Relaxed structures from a DFT study of these cases:
- bulk polar (Pca21) Hf0.5Zr0.5O2; ordered alloy, stress-free
- bulk hcp Ru; stress-free
- a shorted capacitor of polar (Pca21) Hf0.5Zr0.5O2 (111) between Ru(0001) electrodes; 6 cation planes thick, ordered alloy, hcp Ru strained to fit the film, abrupt single-domain model

They can include metastable forms, forms that only their symmetry keeps from distorting, and reference structures, such as a clean host or a free molecule. Many lattices were held, and may come from another functional. Learned potentials proposed many of the starting structures, and made any amorphous part.

A periodic stack of film and electrode (10 Hf, 50 O, 42 Ru, 4 Ta and 10 Zr atoms), relaxed in r2SCAN+rVV10 with its third lattice vector free:
116
Lattice="-3.4862 6.227 0 -7.2698 0 0 2.0834 -1.0242 31.3843" pbc="T T T"
Hf -8.949 3.225 0.132
O -3.534 2.004 0.487
O -6.931 2.935 0.949
O -9.028 5.4 0.908
O -0.633 0.396 1.699
O -4.6 3.761 1.935
O -3.321 0.012 2.066
O -1.861 3.212 2.24
Hf -3.558 2.055 2.71
O -5.471 1.172 2.8
Zr -7.272 2.108 2.845
Zr -8.665 5.285 2.956
Hf -5.161 5.353 3.048
O -6.947 4.122 3.498
O -1.743 1.232 3.798
O -3.212 5.106 3.876
O -4.086 2.538 4.634
O -8.082 5.841 4.97
O -6.823 2.139 5.072
O -5.347 5.337 5.194
O -1.686 3.301 5.711
Hf -7.006 4.157 5.708
Zr -3.495 4.224 5.808
Zr -1.394 1.179 5.874
Hf -5.15 1.27 5.987
O -6.95 0.014 6.438
O -3.202 1.01 6.819
O -5.205 3.357 6.773
O -7.548 4.624 7.618
O -0.838 1.718 7.925
O -3.032 4.249 8.027
O -5.346 1.237 8.125
Hf 0.27 0.047 8.631
Zr -3.479 0.127 8.725
O -5.163 5.407 8.696
Zr -4.898 3.293 8.89
Hf -8.64 3.368 8.961
O -3.185 2.133 9.419
O -8.685 5.493 9.687
O -6.708 3.105 9.829
O -0.185 0.493 10.563
O -3.057 0.121 10.913
O -4.3 3.858 10.933
O -1.622 3.374 11.076
Hf -3.195 2.126 11.635
O -5.184 1.411 11.698
Zr -8.442 5.527 11.737
Zr -7.061 2.247 11.786
Hf -4.864 5.557 11.848
O -6.901 4.263 12.398
O -1.416 1.317 12.599
O -2.856 5.408 12.859
O -3.878 0.097 13.634
O -3.447 2.683 13.62
O -5.017 4.949 13.81
O -6.599 2.567 14.261
Ta -6.843 4.514 14.486
Ta -3.303 4.459 14.623
O -8.698 4.3 14.845
Ta -3.547 1.341 15.151
Ta -7.094 1.513 15.834
O -1.773 1.717 15.778
O -5.202 0.83 15.914
O -4.037 3.191 15.9
O -6.446 5.682 15.912
O -0.135 -0.427 15.965
Ru -4.858 0.732 18.019
Ru -2.131 1.661 17.985
Ru -6.854 2.63 17.995
Ru -4.202 3.409 18.027
Ru -6.293 5.213 18.002
Ru -0.171 -0.228 18.06
Ru -1.583 4.3 18.057
Ru -1.709 0.155 20.035
Ru -3.745 1.917 20.024
Ru -7.815 5.476 20.044
Ru -6.36 1.044 20.064
Ru -1.118 2.821 20.062
Ru -5.748 3.729 20.078
Ru -3.142 4.576 20.076
Ru -0.147 -0.146 22.162
Ru -4.792 0.75 22.159
Ru -2.188 1.637 22.157
Ru -6.832 2.539 22.152
Ru -4.206 3.409 22.173
Ru -1.594 4.311 22.168
Ru -6.248 5.206 22.163
Ru -4.324 -0.756 24.293
Ru -1.685 0.14 24.277
Ru -6.366 1.036 24.298
Ru -3.745 1.913 24.281
Ru -1.115 2.812 24.302
Ru -5.777 3.684 24.305
Ru -3.146 4.595 24.317
Ru -0.152 -0.154 26.432
Ru -4.81 0.746 26.38
Ru -2.187 1.627 26.368
Ru -6.859 2.499 26.425
Ru -4.194 3.4 26.407
Ru -6.233 5.197 26.379
Ru -1.594 4.301 26.457
Ru -4.222 -0.656 28.431
Ru -1.687 0.109 28.403
Ru -6.351 0.966 28.45
Ru -3.705 1.918 28.371
Ru -5.75 3.668 28.382
Ru -1.169 2.793 28.495
Ru -3.224 4.557 28.515
O -5.729 3.414 30.355
O 0.989 0.585 30.509
O -3.581 0.04 30.55
O -1.209 3.153 30.61
O -3.382 4.307 30.917
Zr -3.116 2.149 31.217
Hf -1.453 5.155 31.214
Zr -5.257 5.188 31.259

A periodic stack of film and electrode (10 Hf, 50 O, 42 Ru, 4 Ta and 10 Zr atoms), relaxed in r2SCAN+rVV10 with its third lattice vector free:
116
Lattice="-3.4862 6.227 0 -7.2698 0 0 0.385 3.8784 31.2749" pbc="T T T"
Ta -5.246 3.337 0.063
Ta -9.008 3.487 0.083
O -3.602 2.146 0.496
O -7.031 3.218 0.888
O -8.74 5.401 0.927
O -0.501 0.42 1.628
O -1.911 3.321 2.128
O -4.728 3.792 2.052
O -6.792 6.486 2.127
O -5.504 1.304 2.779
Hf -3.556 2.21 2.804
Zr -7.269 2.281 2.857
Zr -8.706 5.456 3.011
Hf -5.175 5.515 3.043
O -7 4.282 3.464
O -1.673 1.388 3.761
O -3.24 5.175 3.851
O -4.073 2.634 4.683
O -6.817 2.3 5.038
O -8.097 6.007 4.956
O -5.369 5.486 5.156
O -1.704 3.459 5.657
Hf -7.033 4.312 5.73
Zr -3.526 4.373 5.849
Zr -1.423 1.344 5.919
Hf -5.181 1.408 6.047
O -3.185 6.391 6.42
O -3.225 1.157 6.829
O -5.249 3.498 6.751
O -7.605 4.799 7.597
O -0.807 1.919 7.866
O -3.051 4.393 7.987
O -5.367 1.376 8.155
O -5.195 5.584 8.575
Hf -3.26 6.423 8.679
Zr -7.012 6.485 8.799
Zr -4.91 3.461 8.883
Hf -1.395 3.53 8.982
O -3.166 2.277 9.386
O -8.753 5.604 9.711
O -6.719 3.306 9.781
O -3.856 6.944 10.531
O -4.265 4.082 10.774
O -6.542 6.474 10.936
O -1.571 3.505 11.113
O -5.198 1.466 11.517
Hf -3.255 2.312 11.593
Zr -7.025 2.365 11.732
Zr -8.379 5.555 11.84
Hf -4.869 5.635 11.966
O -6.603 4.382 12.377
O -2.921 5.527 12.747
O -5.011 7.724 12.658
O -3.955 2.985 13.332
O -7.657 6.218 13.733
O -6.605 2.344 13.863
O -5.035 5.665 14.139
O -1.368 3.711 14.331
Hf -6.748 4.442 14.579
Zr -3.241 4.43 14.707
Zr -4.564 7.699 14.771
Hf -8.388 7.768 14.784
O -2.745 6.512 15.342
O -6.466 8.13 15.42
O -5.062 3.553 15.483
Ru -9.424 6.814 17.398
Ru -0.606 2.501 17.494
Ru -5.257 3.401 17.506
Ru -7.32 5.106 17.465
Ru -4.676 6.009 17.522
Ru -6.625 7.792 17.452
Ru -2.584 4.237 17.55
Ru -6.821 3.645 19.548
Ru -6.226 6.286 19.524
Ru -3.602 7.193 19.527
Ru -8.266 8.063 19.477
Ru -2.141 2.724 19.554
Ru -4.172 4.516 19.555
Ru -1.563 5.411 19.55
Ru -5.252 3.32 21.621
Ru -2.63 4.224 21.645
Ru -7.283 5.117 21.639
Ru -4.673 6.007 21.637
Ru -9.313 6.902 21.624
Ru -6.714 7.778 21.619
Ru -4.08 8.669 21.639
Ru -6.801 3.618 23.772
Ru -4.193 4.491 23.77
Ru -1.565 5.404 23.772
Ru -6.239 6.287 23.773
Ru -3.581 7.174 23.774
Ru -8.262 8.058 23.77
Ru -5.638 8.945 23.775
Ru -4.688 5.989 25.85
Ru -5.287 3.307 25.883
Ru -2.616 4.215 25.866
Ru -7.296 5.089 25.929
Ru -2.028 6.884 25.923
Ru -6.727 7.771 25.88
Ru -4.058 8.674 25.872
Ru -4.184 4.503 27.818
Ru -1.61 5.338 27.946
Ru -6.181 6.286 27.876
Ru -3.641 7.185 27.861
Ru -5.589 8.928 27.864
Ru -6.817 3.634 27.977
Ru -8.236 8.11 27.975
O -3.165 4.66 29.544
O -5.105 7.317 29.489
O -7.753 8.442 30.062
O -0.891 5.62 30.619
Ta -7.016 4.139 30.96
O -5.417 5.156 31.004
O -3.07 8.334 30.975
Ta -3.451 4.037 31.256
O -5.3 9.27 31.267
